Relaxed structures: P-421m BaS3(001) on Pnma CaSc2O4(001)

2 cells of BaS3(001) on 3 of CaSc2O4(001), with [110] along [010]; the film is strained by −3.0% and −3.0% in the plane and +2.7% along its normal. The learned potential PET-MAD placed the film on the substrate, for up to three pairs of terminations. DFT then relaxed up to 6 Å on each side of the interface, with the rest of the substrate held and the rest of the film rigid, and the same atoms of each slab alone.

The interface (20 Ba, 24 Ca, 96 O, 60 S and 48 Sc atoms), relaxed in r2SCAN+rVV10:
248
Lattice="9.4184 0 0 0 9.4215 0 0 0 57.6" pbc="T T F"
O 2.358 0.22 6.863
O 5.497 0.22 6.863
O 8.637 0.22 6.863
O 0.786 6.764 7.444
O 3.925 6.764 7.444
O 7.064 6.764 7.444
Ca 2.356 2.308 7.619
Ca 5.496 2.308 7.619
Ca 8.635 2.308 7.619
Sc 0.788 8.822 7.775
Sc 3.927 8.822 7.775
Sc 7.067 8.822 7.775
Sc 2.356 5.635 7.921
Sc 5.495 5.635 7.921
Sc 8.635 5.635 7.921
O 0.786 4.053 7.973
O 3.926 4.053 7.973
O 7.065 4.053 7.973
O 0.786 1.339 8.969
O 3.926 1.339 8.969
O 7.065 1.339 8.969
O 2.355 8.338 9.393
O 5.494 8.338 9.393
O 8.634 8.338 9.393
O 2.356 5.462 9.913
O 5.495 5.462 9.913
O 8.634 5.462 9.913
Sc 2.356 0.749 10.316
Sc 5.495 0.749 10.316
Sc 8.635 0.749 10.316
Sc 0.787 4.044 10.323
Sc 3.926 4.044 10.323
Sc 7.066 4.044 10.323
Ca 0.785 7.195 10.707
Ca 3.925 7.195 10.707
Ca 7.064 7.195 10.707
O 2.355 2.816 11.002
O 5.494 2.816 11.002
O 8.634 2.816 11.002
O 0.786 0.238 11.527
O 3.926 0.238 11.527
O 7.065 0.238 11.527
O 0.785 4.907 12.215
O 3.924 4.907 12.215
O 7.064 4.907 12.215
O 2.355 7.46 12.698
O 5.494 7.46 12.698
O 8.633 7.46 12.698
Ca 0.785 2.409 12.914
Ca 3.924 2.409 12.914
Ca 7.064 2.409 12.914
Sc 2.355 5.465 13.425
Sc 5.494 5.465 13.425
Sc 8.633 5.465 13.425
Sc 0.785 8.754 13.368
Sc 3.924 8.754 13.368
Sc 7.064 8.754 13.368
O 2.355 0.754 13.769
O 5.494 0.754 13.769
O 8.633 0.754 13.769
O 2.355 3.539 14.352
O 5.494 3.539 14.352
O 8.633 3.539 14.352
O 0.785 5.883 14.875
O 3.924 5.883 14.875
O 7.064 5.883 14.875
O 0.785 8.667 15.458
O 3.924 8.667 15.458
O 7.064 8.667 15.458
Sc 0.785 3.957 15.802
Sc 3.924 3.957 15.802
Sc 7.064 3.957 15.802
Sc 2.355 0.668 15.859
Sc 5.494 0.668 15.859
Sc 8.633 0.668 15.859
Ca 2.355 7.013 16.313
Ca 5.494 7.013 16.313
Ca 8.633 7.013 16.313
O 0.785 1.962 16.529
O 3.924 1.962 16.529
O 7.064 1.962 16.529
O 2.355 4.515 17.012
O 5.494 4.515 17.012
O 8.633 4.515 17.012
O 2.355 9.226 17.767
O 5.494 9.226 17.767
O 8.633 9.226 17.767
O 0.785 6.673 18.249
O 3.924 6.673 18.249
O 7.064 6.673 18.249
Ca 2.355 2.302 18.465
Ca 5.494 2.302 18.465
Ca 8.633 2.302 18.465
Sc 2.355 5.378 18.92
Sc 5.494 5.378 18.92
Sc 8.633 5.378 18.92
Sc 0.785 8.667 18.977
Sc 3.924 8.667 18.977
Sc 7.064 8.667 18.977
O 0.785 3.956 19.321
O 3.924 3.956 19.321
O 7.064 3.956 19.321
O 0.785 1.172 19.904
O 3.924 1.172 19.904
O 7.064 1.172 19.904
O 2.355 8.25 20.426
O 5.494 8.25 20.426
O 8.633 8.25 20.426
O 2.355 5.465 21.01
O 5.494 5.465 21.01
O 8.633 5.465 21.01
Sc 2.355 0.754 21.354
Sc 5.494 0.754 21.354
Sc 8.633 0.754 21.354
Sc 0.785 4.043 21.41
Sc 3.924 4.043 21.41
Sc 7.064 4.043 21.41
Ca 0.785 7.119 21.865
Ca 3.924 7.119 21.865
Ca 7.064 7.119 21.865
O 2.355 2.749 22.081
O 5.494 2.749 22.081
O 8.633 2.749 22.081
O 0.785 0.196 22.563
O 3.924 0.196 22.563
O 7.064 0.196 22.563
O 0.78 4.967 23.257
O 3.93 4.956 23.269
O 7.065 4.962 23.263
O 2.363 7.501 23.803
O 5.491 7.499 23.818
O 8.631 7.5 23.787
Ca 0.79 2.426 24.023
Ca 3.928 2.445 24.13
Ca 7.06 2.446 24.052
Sc 2.353 5.466 24.446
Sc 5.501 5.458 24.463
Sc 8.632 5.481 24.462
Sc 0.791 8.746 24.464
Sc 3.926 8.775 24.457
Sc 7.059 8.756 24.461
O 8.637 0.759 24.823
O 2.353 0.73 24.857
O 5.496 0.735 24.86
O 2.327 3.641 25.367
O 5.526 3.646 25.398
O 8.636 3.628 25.38
O 3.922 5.95 25.897
O 7.08 5.94 25.906
O 0.774 5.957 25.877
O 0.778 8.698 26.648
O 7.074 8.7 26.65
Sc 8.637 0.789 26.812
Sc 0.773 4.01 26.846
O 3.925 8.692 26.791
Sc 2.358 0.825 26.897
Sc 5.494 0.831 26.899
Sc 7.09 4.02 26.942
Sc 3.927 4.055 26.941
O 3.923 2.037 26.974
O 0.753 1.994 27.223
O 7.102 1.994 27.217
Ca 2.323 6.952 27.216
Ca 5.52 6.96 27.205
Ca 8.63 6.937 27.309
O 2.329 4.75 28.032
O 8.684 4.659 28.09
O 5.497 4.751 28.067
S 2.233 1.501 29.599
S 5.617 1.55 29.604
S 6.909 7.382 29.68
S 0.789 7.474 29.66
Ba 1.159 4.363 30.306
Ba 6.005 4.448 30.628
S 3.917 1.767 30.781
S 8.575 6.938 30.826
Ba 1.507 9.212 32.012
Ba 6.19 9.191 31.996
S 3.817 7.08 32.183
S 8.53 1.875 32.295
S 3.569 5.086 32.641
S 8.442 3.84 32.893
S 8.542 0.458 33.819
S 3.829 8.388 33.805
S 2.117 2.197 33.941
S 5.544 2.192 33.949
S 0.808 6.728 33.945
S 6.79 6.716 33.902
S 3.828 2.103 35.093
S 8.499 6.8 35.069
Ba 1.472 4.449 35.919
Ba 6.182 4.45 35.916
Ba 1.472 9.161 35.916
Ba 6.181 9.159 35.919
S 8.54 2.095 36.831
S 3.831 6.806 36.831
S 8.524 0.353 37.944
S 8.55 3.84 37.943
S 3.815 5.064 37.944
S 3.841 8.55 37.943
S 2.084 2.113 38.163
S 5.575 2.078 38.167
S 0.866 6.789 38.167
S 6.793 6.824 38.163
S 3.829 2.096 39.278
S 8.538 6.807 39.278
Ba 1.472 4.449 40.194
Ba 6.182 4.45 40.191
Ba 1.472 9.161 40.191
Ba 6.181 9.159 40.194
S 8.54 2.095 41.106
S 3.831 6.806 41.106
S 8.524 0.353 42.219
S 8.55 3.84 42.217
S 3.815 5.064 42.219
S 3.841 8.55 42.217
S 2.084 2.113 42.437
S 5.575 2.078 42.442
S 0.866 6.789 42.442
S 6.793 6.824 42.437
S 3.829 2.096 43.553
S 8.538 6.807 43.553
Ba 1.472 4.449 44.469
Ba 6.182 4.45 44.466
Ba 1.472 9.161 44.466
Ba 6.181 9.159 44.469
S 8.54 2.093 45.364
S 3.831 6.803 45.364
S 8.535 0.357 46.485
S 8.533 3.827 46.488
S 3.826 5.067 46.485
S 3.824 8.538 46.488
S 2.094 2.096 46.745
S 6.803 6.807 46.745
S 5.567 2.093 46.75
S 0.858 6.804 46.75
S 3.829 2.095 47.858
S 8.538 6.806 47.858
Ba 1.469 4.448 48.766
Ba 6.174 4.454 48.761
Ba 1.465 9.165 48.761
Ba 6.178 9.159 48.766
S 8.537 2.091 49.528
S 3.828 6.802 49.528
S 8.531 0.389 50.705
S 8.527 3.796 50.697
S 3.822 5.1 50.705
S 3.818 8.507 50.697

The strained slab of P-421m BaS3(001) alone (20 Ba and 60 S atoms), relaxed in r2SCAN+rVV10:
80
Lattice="9.4184 0 0 0 9.4215 0 0 0 34.56" pbc="T T F"
S 2.135 2.084 6.79
S 5.556 2.082 6.792
S 0.846 6.792 6.791
S 6.844 6.795 6.791
S 3.845 2.083 7.966
S 8.554 6.793 7.966
Ba 1.489 4.437 8.701
Ba 6.198 4.439 8.698
Ba 1.489 9.149 8.698
Ba 6.199 9.148 8.7
S 8.553 2.079 9.609
S 3.844 6.789 9.609
S 8.553 0.341 10.721
S 8.551 3.818 10.72
S 3.844 5.051 10.722
S 3.842 8.528 10.719
S 2.11 2.079 11.007
S 5.576 2.08 11.006
S 0.867 6.791 11.006
S 6.82 6.79 11.007
S 3.844 2.079 12.136
S 8.553 6.79 12.136
Ba 1.485 4.433 13.007
Ba 6.195 4.435 13.004
Ba 1.486 9.146 13.004
Ba 6.194 9.144 13.007
S 8.554 2.08 13.919
S 3.845 6.79 13.919
S 8.537 0.337 15.031
S 8.563 3.824 15.03
S 3.828 5.048 15.031
S 3.854 8.535 15.03
S 2.098 2.097 15.25
S 5.589 2.063 15.255
S 0.88 6.774 15.255
S 6.807 6.808 15.25
S 3.842 2.081 16.366
S 8.551 6.791 16.366
Ba 1.485 4.433 17.281
Ba 6.195 4.435 17.279
Ba 1.486 9.146 17.279
Ba 6.194 9.144 17.281
S 8.554 2.08 18.194
S 3.845 6.79 18.194
S 8.537 0.337 19.306
S 8.563 3.824 19.305
S 3.828 5.048 19.306
S 3.854 8.535 19.305
S 2.098 2.097 19.525
S 5.589 2.063 19.53
S 0.88 6.774 19.53
S 6.807 6.808 19.525
S 3.842 2.081 20.64
S 8.551 6.791 20.64
Ba 1.485 4.433 21.556
Ba 6.195 4.435 21.553
Ba 1.486 9.146 21.553
Ba 6.194 9.144 21.556
S 8.554 2.077 22.452
S 3.845 6.788 22.452
S 8.549 0.341 23.573
S 8.546 3.812 23.576
S 3.839 5.052 23.573
S 3.837 8.522 23.576
S 2.107 2.081 23.833
S 5.58 2.078 23.838
S 0.871 6.788 23.838
S 6.816 6.791 23.833
S 3.842 2.079 24.946
S 8.552 6.79 24.946
Ba 6.187 4.438 25.849
Ba 1.478 9.149 25.849
Ba 1.482 4.433 25.853
Ba 6.191 9.143 25.853
S 8.551 2.076 26.616
S 3.842 6.786 26.616
S 8.545 0.374 27.792
S 8.541 3.78 27.785
S 3.835 5.084 27.792
S 3.832 8.491 27.785
